Relaxed structures from a DFT study of these cases:
- tricarbonyl(trimethylenemethane)ruthenium adsorbed on a full inhibitor layer of ethanol (bound by EtOH → C2H5O* + ½ H2; 5.4 per nm²) on bare Co(0001)
- the reaction Ru(tmm)(CO)3 → C7H5O3Ru* + H* (by C-H scission; Ru(tmm)(CO)3 = tricarbonyl(trimethylenemethane)ruthenium) at a full inhibitor layer of ethanol (bound by EtOH → C2H5O* + ½ H2; 5.4 per nm²) on bare Co(0001)
- the reaction Ru(tmm)(CO)3 → Ru(tmm)(CO)2* + CO* (Ru(tmm)(CO)3 = tricarbonyl(trimethylenemethane)ruthenium) at a full inhibitor layer of ethanol (bound by EtOH → C2H5O* + ½ H2; 5.4 per nm²) on bare Co(0001)
- tricarbonyl(trimethylenemethane)ruthenium adsorbed on a full inhibitor layer of ethanol (bound by EtOH → C2H5O* + ½ H2; 5.4 per nm²), less one molecule per cell, on bare Co(0001)
- the reaction Ru(tmm)(CO)3 → C7H5O3Ru* + H* (by C-H scission; Ru(tmm)(CO)3 = tricarbonyl(trimethylenemethane)ruthenium) at a full inhibitor layer of ethanol (bound by EtOH → C2H5O* + ½ H2; 5.4 per nm²), less one molecule per cell, on bare Co(0001)
- the reaction Ru(tmm)(CO)3 → Ru(tmm)(CO)2* + CO* (Ru(tmm)(CO)3 = tricarbonyl(trimethylenemethane)ruthenium) at a full inhibitor layer of ethanol (bound by EtOH → C2H5O* + ½ H2; 5.4 per nm²), less one molecule per cell, on bare Co(0001)

They can include metastable forms and reference structures, such as a clean host or a free molecule. Learned potentials proposed many of the starting structures, and made any amorphous part.

A slab (C14Co112H35O7, net moment 202.4 μB), relaxed in r2SCAN+rVV10 with the first 56 atoms held:
168
Lattice="13.0347 0 0 -6.5174 11.2884 0 0 0 25" pbc="T T F"
Co 3.724 0.537 6
Co 10.242 0.537 6
Co -0.466 1.344 6
Co 6.052 1.344 6
Co 1.862 2.15 6
Co 8.38 2.15 6
Co 4.19 2.957 6
Co 10.707 2.957 6
Co 0 3.763 6
Co 6.517 3.763 6
Co 2.328 4.569 6
Co 8.845 4.569 6
Co -1.862 5.375 6
Co 4.655 5.375 6
Co 0.465 6.182 6
Co 6.983 6.182 6
Co -3.724 6.988 6
Co 2.793 6.988 6
Co -1.397 7.794 6
Co 5.121 7.794 6
Co 0.931 8.601 6
Co 7.448 8.601 6
Co -3.259 9.407 6
Co 3.259 9.407 6
Co -0.931 10.213 6
Co 5.586 10.213 6
Co -5.121 11.02 6
Co 1.397 11.02 6
Co 5.121 0.269 8.001
Co 11.638 0.269 8.001
Co 0.931 1.075 8.001
Co 7.448 1.075 8.001
Co 3.259 1.881 8.001
Co 9.776 1.881 8.001
Co -0.931 2.688 8.001
Co 5.586 2.688 8.001
Co 1.397 3.494 8.001
Co 7.914 3.494 8.001
Co 3.724 4.3 8.001
Co 10.242 4.3 8.001
Co -0.465 5.107 8.001
Co 6.052 5.107 8.001
Co 1.862 5.913 8.001
Co 8.38 5.913 8.001
Co -2.328 6.719 8.001
Co 4.19 6.719 8.001
Co 0 7.526 8.001
Co 6.517 7.526 8.001
Co -4.19 8.332 8.001
Co 2.328 8.332 8.001
Co -1.862 9.138 8.001
Co 4.655 9.138 8.001
Co 0.466 9.945 8.001
Co 6.983 9.945 8.001
Co -3.724 10.751 8.001
Co 2.793 10.751 8.001
Co 6.065 1.352 10.03
Co 8.386 2.164 10.019
Co 4.199 2.958 10.049
Co 6.525 3.786 10.043
Co 2.342 4.584 10.047
Co -1.393 7.803 10.049
Co 0.943 8.601 10.044
Co -0.919 10.216 10.033
Co 1.428 11.037 10.036
Co 3.725 0.542 10.06
Co 10.263 0.541 10.07
Co -0.45 1.361 10.05
Co 1.882 2.158 10.057
Co 10.721 2.976 10.068
Co 0.014 3.764 10.095
Co 8.864 4.581 10.05
Co -1.851 5.394 10.105
Co 4.675 5.401 10.062
Co 0.469 6.186 10.057
Co 6.999 6.192 10.062
Co -3.714 7.011 10.052
Co 2.812 6.992 10.058
Co 5.122 7.81 10.067
Co 7.457 8.6 10.077
Co -3.245 9.419 10.108
Co 3.269 9.417 10.095
Co 5.608 10.223 10.067
Co -5.093 11.048 10.088
Co 5.139 0.282 11.948
Co 9.732 1.889 11.926
Co 7.938 3.471 11.943
Co 3.777 4.301 11.929
Co 0.515 9.992 11.931
Co 0.874 1.105 12.04
Co 7.448 1.081 11.967
Co 3.326 1.865 12.039
Co 5.607 2.686 11.961
Co 1.451 3.55 12.004
Co -0.441 5.079 12.05
Co 6.044 5.058 12.027
Co 1.823 5.877 12.03
Co 8.432 5.899 12.02
Co -2.386 6.737 12.041
Co 4.196 6.734 12.038
Co 0.005 7.521 11.988
Co 6.462 7.546 12.023
Co -4.202 8.346 12.033
Co 2.28 8.37 11.999
Co -1.802 9.224 12.03
Co 4.701 9.17 12.035
Co 7.044 9.98 11.997
Co 11.654 0.289 12.056
Co -0.986 2.681 12.052
Co 10.23 4.323 12.096
Co -3.69 10.743 12.101
Co 2.799 10.765 12.092
O 1.907 2.209 13.388
O 7.013 6.146 13.379
O 2.748 7.022 13.391
O -1.367 7.828 13.386
O -1.376 4.051 13.469
O -4.73 9.603 13.494
O 4.201 10.474 13.461
C 2.168 2.558 14.746
H 2.927 3.347 14.736
H 6.907 8.684 14.674
H 0.185 9.581 14.73
H 7.465 4.802 14.85
C 7.097 5.83 14.765
C 2.539 7.308 14.772
C -1.115 7.858 14.788
H 1.734 8.046 14.845
C -5.357 9.461 14.765
H 10.228 1.359 14.928
C -1.378 4.109 14.895
H 5.036 5.303 14.93
C 4.099 10.539 14.881
H -3.079 5.407 14.999
H -0.325 7.131 15.007
H -1.508 9.962 15.015
H -5.874 10.4 14.998
H 3.525 0.927 15.057
H 11.938 0.928 15.066
H 9.559 3.693 15.119
H 1.353 5.55 15.057
H 1.249 2.975 15.175
H -0.646 4.861 15.207
H 7.835 6.495 15.226
H 3.447 7.774 15.166
C -0.719 9.242 15.246
H 3.084 10.242 15.165
H -1.047 3.139 15.277
H 5.382 6.989 15.344
H -2.02 7.524 15.305
H 4.8 9.809 15.306
C 10.927 0.644 15.371
C 10.284 4.453 15.418
C 5.75 5.965 15.427
C 2.651 1.371 15.54
C 2.185 6.062 15.548
H 1.87 0.615 15.615
H 3.024 5.37 15.593
H -3.878 8.158 15.605
C -4.368 9.101 15.846
H -3.603 9.87 15.955
H -0.535 9.247 16.324
H 10.85 0.7 16.46
H 10.295 4.526 16.509
H 5.811 5.694 16.484
H 2.928 1.684 16.55
H 1.892 6.321 16.569
H -4.884 8.985 16.804

A slab (C21Co112H41O10Ru, net moment 202.3 μB), relaxed in r2SCAN+rVV10 with the first 56 atoms held:
185
Lattice="13.0347 0 0 -6.5174 11.2884 0 0 0 27.5" pbc="T T F"
Co 3.724 0.537 6
Co 10.242 0.537 6
Co -0.466 1.344 6
Co 6.052 1.344 6
Co 1.862 2.15 6
Co 8.38 2.15 6
Co 4.19 2.957 6
Co 10.707 2.957 6
Co 0 3.763 6
Co 6.517 3.763 6
Co 2.328 4.569 6
Co 8.845 4.569 6
Co -1.862 5.375 6
Co 4.655 5.375 6
Co 0.465 6.182 6
Co 6.983 6.182 6
Co -3.724 6.988 6
Co 2.793 6.988 6
Co -1.397 7.794 6
Co 5.121 7.794 6
Co 0.931 8.601 6
Co 7.448 8.601 6
Co -3.259 9.407 6
Co 3.259 9.407 6
Co -0.931 10.213 6
Co 5.586 10.213 6
Co -5.121 11.02 6
Co 1.397 11.02 6
Co 5.121 0.269 8.001
Co 11.638 0.269 8.001
Co 0.931 1.075 8.001
Co 7.448 1.075 8.001
Co 3.259 1.881 8.001
Co 9.776 1.881 8.001
Co -0.931 2.688 8.001
Co 5.586 2.688 8.001
Co 1.397 3.494 8.001
Co 7.914 3.494 8.001
Co 3.724 4.3 8.001
Co 10.242 4.3 8.001
Co -0.465 5.107 8.001
Co 6.052 5.107 8.001
Co 1.862 5.913 8.001
Co 8.38 5.913 8.001
Co -2.328 6.719 8.001
Co 4.19 6.719 8.001
Co 0 7.526 8.001
Co 6.517 7.526 8.001
Co -4.19 8.332 8.001
Co 2.328 8.332 8.001
Co -1.862 9.138 8.001
Co 4.655 9.138 8.001
Co 0.466 9.945 8.001
Co 6.983 9.945 8.001
Co -3.724 10.751 8.001
Co 2.793 10.751 8.001
Co 3.73 0.538 10.046
Co 6.076 1.328 10.02
Co -0.466 1.354 10.036
Co 4.173 2.944 9.986
Co 6.525 3.808 10.026
Co 2.329 4.557 9.998
Co 8.855 4.572 10.046
Co 0.444 6.182 10.028
Co 2.813 6.974 10.045
Co 0.951 8.594 10.01
Co 1.419 11.037 10.028
Co 10.247 0.555 10.062
Co 1.868 2.137 10.054
Co 8.367 2.151 10.065
Co 10.702 2.973 10.07
Co 0 3.759 10.082
Co -1.861 5.398 10.104
Co 4.691 5.399 10.104
Co 6.982 6.185 10.06
Co -3.72 7.008 10.06
Co -1.398 7.81 10.058
Co 5.1 7.809 10.103
Co 7.453 8.604 10.073
Co -3.237 9.407 10.097
Co 3.278 9.424 10.134
Co -0.92 10.225 10.07
Co 5.598 10.188 10.082
Co -5.116 11.031 10.086
Co 5.579 2.716 11.825
Co 3.733 4.293 11.95
Co 1.817 5.852 11.891
Co 0.565 9.938 11.903
Co 5.086 0.309 12.038
Co 11.674 0.261 11.983
Co 0.874 1.111 12.03
Co 3.317 1.893 12.018
Co 9.769 1.902 11.971
Co -0.972 2.696 12.026
Co 1.439 3.52 11.983
Co 7.928 3.5 12
Co -0.449 5.057 12.049
Co 8.418 5.927 12.002
Co -2.374 6.757 12.048
Co 0.043 7.497 11.984
Co 6.477 7.55 11.978
Co 2.33 8.263 11.971
Co -4.196 8.372 12.021
Co -3.724 10.738 12.02
Co 7.413 1.037 12.103
Co 10.228 4.386 12.072
Co -1.794 9.239 12.074
Co 7.02 9.952 12.073
Co 2.825 10.794 12.066
Co 4.15 6.682 12.193
Co 6.036 5.025 12.311
Co 4.672 9.114 12.327
O 1.929 2.176 13.423
O 7.106 6.352 13.404
O -1.31 7.797 13.413
O -1.426 4.021 13.468
C 4.413 5.182 13.462
O -4.672 9.789 13.548
O 4.256 10.71 13.519
C 8.358 2.401 13.574
O 3.448 7.978 13.553
H 0.724 9.729 13.712
C 0.989 10.83 13.757
C -1.469 11.141 14.008
O 9.429 2.028 14.064
Ru 6.564 2.672 14.098
H -1.649 10.075 14.19
H 1.925 10.892 14.306
C 6.405 0.236 14.423
H 1.371 6.728 14.423
H 4.295 0.425 14.534
H 1.706 0.224 14.633
H 1.803 3.85 14.623
O 4.257 5.042 14.638
C 1.887 2.763 14.737
C 7.492 6.666 14.746
H 8.199 7.493 14.676
H -0.19 0.548 14.775
H 11.502 1.689 14.81
C -1.074 7.834 14.819
C -4.535 10.471 14.802
C -1.264 4.282 14.87
C 3.007 8.018 14.916
C 4.395 10.931 14.923
H 4.016 2.632 15.021
H -0.779 5.255 14.959
H 9.691 4.761 15.058
H -0.455 6.982 15.082
H 5.798 7.886 15.131
H -0.484 8.73 15.053
H 2.522 8.987 15.066
H -3.482 10.465 15.079
C 11.877 0.759 15.226
H 0.978 2.401 15.225
H 8.01 5.798 15.154
H -0.573 3.542 15.273
C 2.05 6.901 15.266
H -3.007 8.617 15.311
H 3.414 11.175 15.343
H -2.876 6.866 15.448
H 4.724 9.993 15.38
H 2.569 5.973 15.479
C 6.623 1.064 15.554
C 3.097 2.433 15.58
C 10.469 4.265 15.641
C 6.313 7.046 15.6
C -2.351 7.804 15.611
H 3.884 7.975 15.565
C 6.753 3.671 15.65
H 5.617 6.224 15.716
H 6.666 9.74 15.678
H 10.127 3.255 15.85
H 3.095 1.396 15.917
C -5.328 9.893 15.946
H 7.606 1.032 16.016
H 1.459 7.188 16.138
H 12.002 0.868 16.307
H 5.801 1.178 16.255
H -4.916 8.948 16.293
H 3.112 3.082 16.459
H -2.44 4.8 16.585
H 6.655 7.35 16.591
O 6.941 4.15 16.689
H -2.135 7.904 16.678
H -5.293 10.601 16.78

A slab (C14Co112H35O7, net moment 202.5 μB), relaxed in r2SCAN+rVV10 with the first 56 atoms held:
168
Lattice="13.0347 0 0 -6.5174 11.2884 0 0 0 25" pbc="T T F"
Co 3.724 0.537 6
Co 10.242 0.537 6
Co -0.466 1.344 6
Co 6.052 1.344 6
Co 1.862 2.15 6
Co 8.38 2.15 6
Co 4.19 2.957 6
Co 10.707 2.957 6
Co 0 3.763 6
Co 6.517 3.763 6
Co 2.328 4.569 6
Co 8.845 4.569 6
Co -1.862 5.375 6
Co 4.655 5.375 6
Co 0.465 6.182 6
Co 6.983 6.182 6
Co -3.724 6.988 6
Co 2.793 6.988 6
Co -1.397 7.794 6
Co 5.121 7.794 6
Co 0.931 8.601 6
Co 7.448 8.601 6
Co -3.259 9.407 6
Co 3.259 9.407 6
Co -0.931 10.213 6
Co 5.586 10.213 6
Co -5.121 11.02 6
Co 1.397 11.02 6
Co 5.121 0.269 8.001
Co 11.638 0.269 8.001
Co 0.931 1.075 8.001
Co 7.448 1.075 8.001
Co 3.259 1.881 8.001
Co 9.776 1.881 8.001
Co -0.931 2.688 8.001
Co 5.586 2.688 8.001
Co 1.397 3.494 8.001
Co 7.914 3.494 8.001
Co 3.724 4.3 8.001
Co 10.242 4.3 8.001
Co -0.465 5.107 8.001
Co 6.052 5.107 8.001
Co 1.862 5.913 8.001
Co 8.38 5.913 8.001
Co -2.328 6.719 8.001
Co 4.19 6.719 8.001
Co 0 7.526 8.001
Co 6.517 7.526 8.001
Co -4.19 8.332 8.001
Co 2.328 8.332 8.001
Co -1.862 9.138 8.001
Co 4.655 9.138 8.001
Co 0.466 9.945 8.001
Co 6.983 9.945 8.001
Co -3.724 10.751 8.001
Co 2.793 10.751 8.001
Co -0.456 1.339 10.043
Co 6.057 1.348 10.035
Co 6.534 3.778 10.015
Co 8.874 4.575 10.043
Co 4.649 5.393 10.03
Co 0.462 6.189 10.02
Co 6.998 6.204 10.026
Co 0.947 8.623 10.041
Co 3.728 0.554 10.053
Co 10.256 0.553 10.059
Co 1.872 2.149 10.104
Co 8.403 2.157 10.054
Co 4.202 2.967 10.078
Co 10.722 2.965 10.067
Co 0.03 3.778 10.051
Co 2.344 4.564 10.073
Co -1.851 5.38 10.07
Co -3.706 7 10.057
Co 2.811 7.005 10.057
Co -1.395 7.812 10.052
Co 5.135 7.806 10.101
Co 7.455 8.628 10.1
Co -3.251 9.423 10.069
Co 3.279 9.427 10.094
Co -0.919 10.226 10.064
Co 5.601 10.209 10.107
Co -5.122 11.009 10.092
Co 1.404 11.031 10.058
Co 7.443 1.127 11.937
Co -0.881 2.697 11.932
Co 5.646 2.711 11.946
Co 6.029 5.104 11.934
Co 1.834 5.926 11.911
Co 8.375 5.869 11.919
Co 0.039 7.54 11.916
Co 5.125 0.336 12.022
Co 11.648 0.264 12.022
Co 0.894 1.123 12.015
Co 9.765 1.952 12.046
Co 7.91 3.516 11.96
Co 10.225 4.274 12.049
Co -0.406 5.1 12.032
Co -2.313 6.77 12.029
Co 6.544 7.439 12.024
Co -4.122 8.299 12.011
Co 2.324 8.337 12.039
Co -1.879 9.125 12.024
Co 0.516 9.948 12.045
Co -3.68 10.796 11.996
Co 2.736 10.758 12.012
Co 3.321 1.923 12.05
Co 1.413 3.509 12.115
Co 3.745 4.332 12.061
Co 4.19 6.705 12.085
Co 4.645 9.106 12.058
Co 6.927 9.926 12.212
O 10.222 0.543 13.381
O -1.836 5.395 13.384
O -0.944 10.241 13.389
O -5.002 11.156 13.405
O 2.85 3.248 13.479
O 3.637 8.031 13.492
O 7.554 8.335 13.462
H 8.536 6.935 14.594
H 1.582 6.695 14.653
C 7.845 7.777 14.741
C 1.775 0.01 14.793
C 10.172 0.455 14.799
C -1.779 5.389 14.806
H 6.098 6.545 14.845
H 1.298 8.43 14.795
C -1.159 10.334 14.797
H 2.36 0.926 14.935
H -1.169 3.336 14.904
C 3.065 3.56 14.859
H 3.628 4.5 14.91
C 3.372 7.869 14.885
H -2.508 8.667 14.857
H 1.772 10.741 14.853
H 8.162 1.213 14.959
H -1.918 11.105 14.969
H 10.12 3.588 15.059
H 1.13 4.445 15.104
H -0.82 5.825 15.11
H -4.119 10.457 15.114
H 4.231 10.862 15.099
H -0.136 0.878 15.22
H 10.665 1.338 15.216
H -2.576 6.039 15.185
C 1.912 7.606 15.164
H -0.836 8.243 15.21
C 8.747 0.347 15.282
H 3.697 2.774 15.289
C -1.935 3.984 15.338
H 3.98 7.04 15.256
H -4.671 8.533 15.34
H -0.233 10.675 15.266
C 6.6 7.309 15.447
H 3.697 8.782 15.399
C -1.601 9.006 15.364
H 6.449 10.413 15.435
C 0.487 0.055 15.575
H 1.199 2.748 15.579
C 1.75 3.688 15.591
H 5.913 8.14 15.6
H 1.749 7.487 16.239
H 8.713 0.279 16.372
H -1.838 3.97 16.427
H 6.854 6.881 16.42
H -1.8 9.093 16.436
H 0.684 0.194 16.642
H 1.919 3.984 16.63

A slab (C21Co112H41O10Ru, net moment 202.4 μB), relaxed in r2SCAN+rVV10 with the first 56 atoms held:
185
Lattice="13.0347 0 0 -6.5174 11.2884 0 0 0 27.5" pbc="T T F"
Co 3.724 0.537 6
Co 10.242 0.537 6
Co -0.466 1.344 6
Co 6.052 1.344 6
Co 1.862 2.15 6
Co 8.38 2.15 6
Co 4.19 2.957 6
Co 10.707 2.957 6
Co 0 3.763 6
Co 6.517 3.763 6
Co 2.328 4.569 6
Co 8.845 4.569 6
Co -1.862 5.375 6
Co 4.655 5.375 6
Co 0.465 6.182 6
Co 6.983 6.182 6
Co -3.724 6.988 6
Co 2.793 6.988 6
Co -1.397 7.794 6
Co 5.121 7.794 6
Co 0.931 8.601 6
Co 7.448 8.601 6
Co -3.259 9.407 6
Co 3.259 9.407 6
Co -0.931 10.213 6
Co 5.586 10.213 6
Co -5.121 11.02 6
Co 1.397 11.02 6
Co 5.121 0.269 8.001
Co 11.638 0.269 8.001
Co 0.931 1.075 8.001
Co 7.448 1.075 8.001
Co 3.259 1.881 8.001
Co 9.776 1.881 8.001
Co -0.931 2.688 8.001
Co 5.586 2.688 8.001
Co 1.397 3.494 8.001
Co 7.914 3.494 8.001
Co 3.724 4.3 8.001
Co 10.242 4.3 8.001
Co -0.465 5.107 8.001
Co 6.052 5.107 8.001
Co 1.862 5.913 8.001
Co 8.38 5.913 8.001
Co -2.328 6.719 8.001
Co 4.19 6.719 8.001
Co 0 7.526 8.001
Co 6.517 7.526 8.001
Co -4.19 8.332 8.001
Co 2.328 8.332 8.001
Co -1.862 9.138 8.001
Co 4.655 9.138 8.001
Co 0.466 9.945 8.001
Co 6.983 9.945 8.001
Co -3.724 10.751 8.001
Co 2.793 10.751 8.001
Co 3.713 0.567 10.035
Co -0.451 1.342 10.041
Co 0.013 3.779 10.033
Co 2.323 4.571 10.049
Co -1.868 5.372 10.044
Co 4.655 5.38 10.007
Co 0.44 6.214 10.028
Co 2.806 7.001 10.038
Co -3.251 9.423 10.03
Co -5.114 11.026 10.049
Co 1.401 11.045 10.046
Co 10.251 0.558 10.067
Co 6.077 1.372 10.051
Co 1.868 2.157 10.109
Co 8.404 2.161 10.102
Co 4.205 2.961 10.092
Co 10.707 2.953 10.074
Co 6.532 3.756 10.072
Co 8.843 4.577 10.064
Co 6.985 6.188 10.074
Co -3.707 6.982 10.076
Co -1.392 7.803 10.092
Co 5.146 7.798 10.068
Co 0.951 8.614 10.076
Co 7.462 8.616 10.086
Co 3.279 9.427 10.066
Co -0.921 10.227 10.058
Co 5.596 10.216 10.061
Co 5.1 0.321 11.933
Co -0.89 2.683 11.924
Co 1.803 5.955 11.895
Co 11.653 0.248 11.991
Co 0.908 1.103 12.027
Co 7.441 1.088 11.998
Co 10.238 4.274 12.007
Co 3.666 4.352 11.99
Co -0.414 5.114 11.997
Co 5.981 5.1 11.956
Co 8.361 5.918 12.02
Co -2.306 6.745 12.027
Co 4.195 6.717 12.002
Co -4.121 8.318 12.013
Co 2.383 8.336 12.01
Co 4.706 9.09 12.044
Co -1.854 9.156 12.032
Co 6.963 9.947 12.033
Co 0.479 9.978 12.028
Co 2.753 10.717 11.988
Co -3.668 10.75 11.994
Co 3.28 1.936 12.112
Co 9.788 1.924 12.134
Co 5.579 2.711 12.102
Co 1.367 3.51 12.075
Co 7.94 3.536 12.094
Co 6.58 7.534 12.056
Co 0.033 7.591 12.063
H 4.702 1.531 13.046
O 10.312 0.334 13.407
O -1.823 5.338 13.374
O -5.042 11.055 13.396
O 2.743 3.37 13.453
O 7.99 7.311 13.451
O 3.687 7.979 13.468
O -0.495 9.048 13.468
C 6.344 3.821 13.564
C 8.158 2.182 13.81
H 7.443 1.314 13.861
H 5.936 4.779 13.968
C 7.56 3.453 14.225
H 9.056 1.938 14.368
H 1.832 6.269 14.449
H -0.603 3.252 14.55
C 1.975 0.009 14.72
H 2.512 0.962 14.701
H -1.317 10.49 14.67
H 10.695 3.14 14.822
C 3.079 3.625 14.82
C -1.591 5.151 14.77
C 3.547 7.516 14.817
C 8.101 7.664 14.831
C -0.724 9.576 14.783
H 2.348 9.908 14.785
H 4.796 10.499 14.794
C 4.002 11.254 14.775
H 3.565 4.606 14.87
H -4.508 8.668 14.892
H -0.686 5.709 15.036
H 4.237 6.68 14.965
H 1.431 7.904 14.975
H 6.081 8.317 14.992
H -3.802 10.525 14.957
H 3.831 2.889 15.105
C -1.44 3.686 15.105
C 2.135 7.083 15.119
H -2.312 8.19 15.13
H 0.239 9.859 15.217
H 10.887 0.847 15.314
H -2.432 5.591 15.317
H 8.809 6.974 15.301
C 8.06 4.158 15.374
C 2.746 10.709 15.411
H 8.495 0.184 15.528
H 0.132 0.798 15.488
H 1.163 4.352 15.467
H 7.79 5.2 15.467
H 6.318 6.63 15.463
C 6.756 7.628 15.504
H 3.856 8.32 15.491
C 0.866 0.031 15.74
H 1.391 2.615 15.704
C 1.887 3.584 15.738
H 9.057 3.919 15.715
C -1.438 8.575 15.656
H 6.873 10.357 15.786
H -0.789 7.736 15.909
Ru 6.532 2.777 16.109
H -1.261 3.551 16.175
H 2.067 6.726 16.15
H 2.97 10.309 16.403
C 5.219 1.445 16.469
H 6.837 7.921 16.554
H -1.765 9.053 16.583
H 1.28 0.252 16.727
O 4.423 0.659 16.754
H 2.217 3.768 16.764
C 5.548 4.18 16.898
C 7.772 2.066 17.329
O 5.01 4.967 17.552
O 8.479 1.757 18.189

A slab (C21Co112H41O10Ru, net moment 202.4 μB), relaxed in r2SCAN+rVV10 with the first 56 atoms held:
185
Lattice="13.0347 0 0 -6.5174 11.2884 0 0 0 27.5" pbc="T T F"
Co 3.724 0.537 6
Co 10.242 0.537 6
Co -0.466 1.344 6
Co 6.052 1.344 6
Co 1.862 2.15 6
Co 8.38 2.15 6
Co 4.19 2.957 6
Co 10.707 2.957 6
Co 0 3.763 6
Co 6.517 3.763 6
Co 2.328 4.569 6
Co 8.845 4.569 6
Co -1.862 5.375 6
Co 4.655 5.375 6
Co 0.465 6.182 6
Co 6.983 6.182 6
Co -3.724 6.988 6
Co 2.793 6.988 6
Co -1.397 7.794 6
Co 5.121 7.794 6
Co 0.931 8.601 6
Co 7.448 8.601 6
Co -3.259 9.407 6
Co 3.259 9.407 6
Co -0.931 10.213 6
Co 5.586 10.213 6
Co -5.121 11.02 6
Co 1.397 11.02 6
Co 5.121 0.269 8.001
Co 11.638 0.269 8.001
Co 0.931 1.075 8.001
Co 7.448 1.075 8.001
Co 3.259 1.881 8.001
Co 9.776 1.881 8.001
Co -0.931 2.688 8.001
Co 5.586 2.688 8.001
Co 1.397 3.494 8.001
Co 7.914 3.494 8.001
Co 3.724 4.3 8.001
Co 10.242 4.3 8.001
Co -0.465 5.107 8.001
Co 6.052 5.107 8.001
Co 1.862 5.913 8.001
Co 8.38 5.913 8.001
Co -2.328 6.719 8.001
Co 4.19 6.719 8.001
Co 0 7.526 8.001
Co 6.517 7.526 8.001
Co -4.19 8.332 8.001
Co 2.328 8.332 8.001
Co -1.862 9.138 8.001
Co 4.655 9.138 8.001
Co 0.466 9.945 8.001
Co 6.983 9.945 8.001
Co -3.724 10.751 8.001
Co 2.793 10.751 8.001
Co 3.709 0.563 10.038
Co 6.064 1.369 10.03
Co 0.019 3.779 10.035
Co 2.331 4.569 10.05
Co -1.862 5.374 10.047
Co 4.661 5.38 10.009
Co 0.445 6.211 10.03
Co 2.808 7.002 10.038
Co -3.251 9.423 10.033
Co 1.407 11.032 10.032
Co 10.252 0.554 10.06
Co -0.452 1.341 10.052
Co 1.872 2.155 10.113
Co 8.403 2.164 10.072
Co 4.213 2.959 10.106
Co 10.714 2.959 10.062
Co 6.524 3.755 10.069
Co 8.849 4.582 10.057
Co 6.985 6.184 10.083
Co -3.708 6.984 10.075
Co -1.39 7.803 10.089
Co 5.148 7.803 10.068
Co 0.953 8.609 10.078
Co 7.461 8.617 10.088
Co 3.282 9.427 10.079
Co -0.919 10.227 10.058
Co 5.593 10.219 10.073
Co -5.115 11.027 10.053
Co 5.1 0.315 11.935
Co 7.437 1.079 11.928
Co -0.884 2.69 11.926
Co 1.809 5.951 11.893
Co 11.631 0.259 12.012
Co 0.906 1.107 12.033
Co 7.93 3.522 12.033
Co 3.683 4.345 11.992
Co 10.224 4.264 12.011
Co -0.413 5.111 12.006
Co 5.993 5.088 11.976
Co 8.366 5.92 12.027
Co -2.306 6.745 12.018
Co 4.202 6.716 11.995
Co -4.125 8.315 12.012
Co 2.387 8.335 12.021
Co -1.855 9.156 12.036
Co 0.48 9.974 12.028
Co 6.954 9.954 12.039
Co -3.67 10.749 11.999
Co 2.739 10.738 12.008
Co 3.3 1.936 12.116
Co 9.784 1.928 12.055
Co 5.632 2.678 12.143
Co 1.376 3.508 12.079
Co 6.579 7.536 12.056
Co 0.037 7.584 12.063
Co 4.702 9.096 12.056
H 4.735 1.526 13.069
O 10.218 0.46 13.418
O -1.837 5.342 13.366
O -5.038 11.062 13.411
O 2.757 3.368 13.453
C 6.469 3.8 13.527
O 7.979 7.325 13.465
O 3.697 7.965 13.474
O -0.488 9.026 13.463
H 6.081 4.835 13.806
H 7.407 1.278 14.221
H 1.804 6.296 14.44
C 7.506 3.459 14.461
H -0.802 3.202 14.604
C 1.989 0.049 14.723
H 2.526 1.001 14.676
H -1.241 10.483 14.687
H 4.91 10.692 14.688
C 10.557 0.066 14.754
C 7.83 2.096 14.808
H 10.479 3.214 14.8
C 3.03 3.626 14.829
C -1.67 5.163 14.77
C 3.589 7.442 14.803
C 8.102 7.747 14.824
H -4.461 8.732 14.835
C -0.665 9.556 14.783
H 2.544 9.836 14.801
H 3.53 4.598 14.897
H 4.249 6.572 14.881
H 6.111 8.501 14.938
H -3.785 10.573 14.975
C -1.631 3.696 15.121
H -0.743 5.667 15.065
C 2.172 7.055 15.14
H 1.503 7.914 15.071
H 8.824 1.922 15.192
H 3.75 2.875 15.161
H -2.282 8.217 15.187
H 0.318 9.818 15.185
H 10.863 0.962 15.306
H 1.08 4.369 15.331
H -2.502 5.664 15.278
H 8.775 7.053 15.338
H 0.151 0.855 15.49
C 7.918 4.353 15.52
H 7.609 5.385 15.452
H 6.266 6.835 15.498
C 6.753 7.81 15.491
H 3.959 8.196 15.502
C 2.911 10.629 15.453
H 1.291 2.643 15.634
C 1.784 3.611 15.675
C -1.374 8.571 15.677
H 2.078 11.279 15.709
C 0.892 0.099 15.756
H 6.902 10.427 15.84
H -0.742 7.709 15.894
H 8.9 4.199 15.951
H -1.504 3.558 16.2
H 2.127 6.645 16.153
Ru 6.46 2.936 16.298
H 3.283 10.181 16.379
C 5.221 1.487 16.504
H 6.846 8.154 16.524
H -1.646 9.049 16.621
H 1.317 0.353 16.73
O 4.493 0.619 16.712
H 2.043 3.825 16.716
C 5.33 4.28 17.077
O 4.699 5.116 17.552
C 7.532 2.502 17.769
O 8.204 2.256 18.667
